Relaxed surfaces of Sr2HfGeO6 (I4/m)

Miller indices refer to the conventional cell with roughly a = 5.5 Å, c = 7.9 Å. A slab's termination, or an adsorbate's site, needn't be the most stable one. Unless it was free, the lattice is the bulk crystal's, which may come from another functional.

A (001) slab (3 Ge, 3 Hf, 18 O and 6 Sr atoms), relaxed in r2SCAN with the first 10 atoms held:
30
Lattice="5.5723 0 0 0 5.5723 0 0 0 25.3792" pbc="T T F"
Hf 0 0 11.66
O 1.579 1.323 11.66
O 4.249 1.579 11.66
Ge 2.786 2.786 11.66
O 1.323 3.993 11.66
O 3.993 4.249 11.66
Sr 2.786 0 13.639
Sr 0 2.786 13.639
O 2.786 2.786 13.559
O 0 0 13.72
O 1.317 1.334 7.701
O 4.238 1.317 7.701
Hf 2.786 2.786 7.718
O 4.255 4.238 7.701
O 1.334 4.255 7.701
Ge 0 0 7.83
O 0 0 9.637
Sr 2.786 0 9.572
Sr 0 2.786 9.572
O 2.786 2.786 9.69
O 4.107 1.21 15.621
O 1.21 1.465 15.621
Hf 2.786 2.786 15.644
O 4.363 4.107 15.621
O 1.465 4.363 15.621
Ge 0 0 15.668
Sr 2.786 0 17.449
Sr 0 2.786 17.449
O 0 0 17.55
O 2.786 2.786 17.687

A (110) slab (3 Ge, 3 Hf, 18 O and 6 Sr atoms), relaxed in r2SCAN with the first 10 atoms held:
30
Lattice="5.586 0 0 -0.0275 5.586 0 0 0 25.5134" pbc="T T F"
O 2.652 2.665 11.64
Sr 2.793 0 11.722
Sr -0.014 2.793 11.722
O 0.128 0.128 11.804
O 4.227 4.248 13.511
Ge 0 0 13.692
O 4.239 1.34 13.692
Hf 2.779 2.793 13.692
O 1.319 4.246 13.692
O 1.332 1.338 13.873
O 5.42 5.447 7.695
O 2.892 2.906 7.833
Sr 5.507 2.838 7.944
Sr 2.811 5.52 7.944
O 1.441 1.449 9.578
Hf 0.005 0.005 9.726
Ge 2.771 2.785 9.703
O 4.123 1.445 9.751
O 1.424 4.13 9.751
O 4.11 4.13 9.911
O 2.894 2.909 15.709
O 5.449 5.476 15.655
Sr 2.775 0.006 15.772
Sr -0.008 2.775 15.772
O 1.455 1.462 17.537
Ge 2.789 2.803 17.509
O 4.112 1.457 17.621
O 1.437 4.119 17.621
Hf 5.529 5.557 17.622
O 4.095 4.115 17.776

A (103) slab (5 Ge, 5 Hf, 30 O and 10 Sr atoms), relaxed in r2SCAN with the first 16 atoms held:
50
Lattice="5.5723 0 0 -2.7861 9.2489 0 0 0 27.3704" pbc="T T F"
Hf 2.786 7.603 11.947
Sr 0 1.72 12.544
O 2.786 1.686 12.471
O 1.207 6.408 12.514
O -1.463 6.177 12.623
Ge 0 5.086 13.14
O 1.463 3.995 13.657
Sr 0 8.451 13.736
O 4.365 3.763 13.766
O 2.786 8.485 13.809
Hf 2.786 2.568 14.333
O 1.207 1.372 14.899
O 0 5.899 14.857
Sr 2.786 5.933 14.929
O 4.109 1.141 15.009
Ge 0 0.05 15.526
O 2.664 7.063 7.466
O -0.147 2.159 7.828
Sr 2.82 2.219 7.895
Ge 2.865 5.769 8.529
O 1.741 4.412 8.769
O -1.158 4.954 8.766
Sr 2.764 9.157 8.852
O 2.803 0.069 9.028
Hf 0.007 3.32 9.416
O 2.718 6.619 10.131
O 3.952 2.301 10.168
Sr 0.022 6.804 10.209
O 1.319 1.983 10.255
Ge 2.785 0.857 10.712
O 1.489 9.033 11.25
Sr 2.771 4.176 11.407
O 0.038 4.314 11.374
O -1.199 8.763 11.37
Sr 0.008 3.531 16.032
O -1.323 8.243 16.038
O 2.809 3.482 16.147
O 1.593 8.009 16.177
Hf -0.011 6.821 16.912
Sr 2.799 0.839 17.252
O 0.01 0.971 17.301
O -1.683 5.679 17.401
O 1.339 5.338 17.475
Ge 2.787 4.244 17.779
O 4.219 3.308 18.44
O 0.038 7.962 18.471
O 1.75 2.949 18.598
Sr 2.721 7.871 18.657
Hf 0.048 2.045 18.983
O -0.084 0.538 20.073

A (211) slab (10 Ge, 10 Hf, 60 O and 20 Sr atoms), relaxed in r2SCAN with the first 40 atoms held:
100
Lattice="9.6594 0 0 3.1827 10.7091 0 0 0 27.275" pbc="T T F"
Ge 3.214 1.944 11.721
Ge 4.806 7.299 11.721
O 3.993 0.308 12.291
Sr 9.651 2.916 12.315
O 5.585 5.662 12.291
Sr 11.243 8.271 12.315
O 8.97 0.338 12.444
O 10.561 5.693 12.444
O 4.681 2.898 12.454
O 6.272 8.252 12.454
Hf 6.429 3.888 12.909
Hf 8.02 9.243 12.909
O 2.297 2.084 13.375
O 8.177 4.879 13.364
O 3.888 7.438 13.375
O 9.768 10.233 13.364
O 7.273 2.114 13.528
Sr 3.207 4.86 13.504
O 8.865 7.468 13.528
Sr 4.798 10.215 13.504
Ge 8.052 0.478 14.098
Ge 9.643 5.832 14.098
Sr 4.83 1.45 14.692
O 10.422 4.196 14.668
Sr 6.421 6.804 14.692
O 12.014 9.551 14.668
O 9.519 1.431 14.831
O 5.74 4.226 14.821
O 11.11 6.786 14.831
O 7.331 9.581 14.821
Hf 1.607 2.422 15.286
Hf 3.199 7.776 15.286
O 3.355 3.412 15.741
O 4.946 8.767 15.741
O 7.134 0.617 15.752
O 8.726 5.972 15.752
O 2.452 0.647 15.905
Sr 8.044 3.394 15.881
O 4.043 6.002 15.905
Sr 9.636 8.748 15.881
O 3.61 1.651 7.247
O 5.202 7.005 7.247
Hf 5.15 1.422 8.28
Hf 6.741 6.776 8.28
O 6.731 2.602 8.43
O 8.323 7.956 8.43
Sr 1.837 2.404 8.62
Sr 3.428 7.758 8.62
O 2.62 4.82 8.763
O 4.211 10.175 8.763
O 7.258 5.01 8.918
O 8.849 10.365 8.918
Ge 7.991 3.394 9.473
Ge 9.582 8.749 9.473
O 8.884 1.809 9.807
O 10.475 7.163 9.807
O 4.241 1.868 9.998
O 9.523 4.294 9.975
Sr 4.769 4.43 9.982
O 5.833 7.223 9.998
O 11.114 9.649 9.975
Sr 6.361 9.785 9.982
Hf 1.638 5.329 10.346
Hf 3.23 10.684 10.346
O 1.804 1.008 10.943
O 3.395 6.362 10.943
O 7.117 3.452 11.043
O 8.708 8.806 11.043
Sr 6.568 0.92 11.221
O 2.453 3.583 11.206
Sr 8.159 6.274 11.221
O 4.044 8.938 11.206
Ge 4.834 4.367 16.494
Ge 6.425 9.721 16.494
O 5.775 2.762 17.003
Sr 1.714 5.298 17.004
O 7.366 8.116 17.003
Sr 3.305 10.653 17.004
O 4.718 -0.001 17.161
O 0.86 2.876 17.157
O 6.31 5.354 17.161
O 2.452 8.23 17.157
Hf 6.385 0.961 17.8
Hf 7.976 6.316 17.8
O 3.977 4.477 18.149
O 5.568 9.832 18.149
O 8.313 1.692 18.24
O 9.904 7.046 18.24
Sr 3.149 1.982 18.382
Sr 4.74 7.337 18.382
O 8.614 4.372 18.513
O 10.205 9.726 18.513
Ge 9.555 2.875 18.699
Ge 11.147 8.23 18.699
Sr 6.106 3.924 19.304
Sr 7.697 9.279 19.304
O 5.396 1.529 19.414
O 6.988 6.883 19.414
O 1.106 2.492 19.809
O 2.698 7.846 19.809
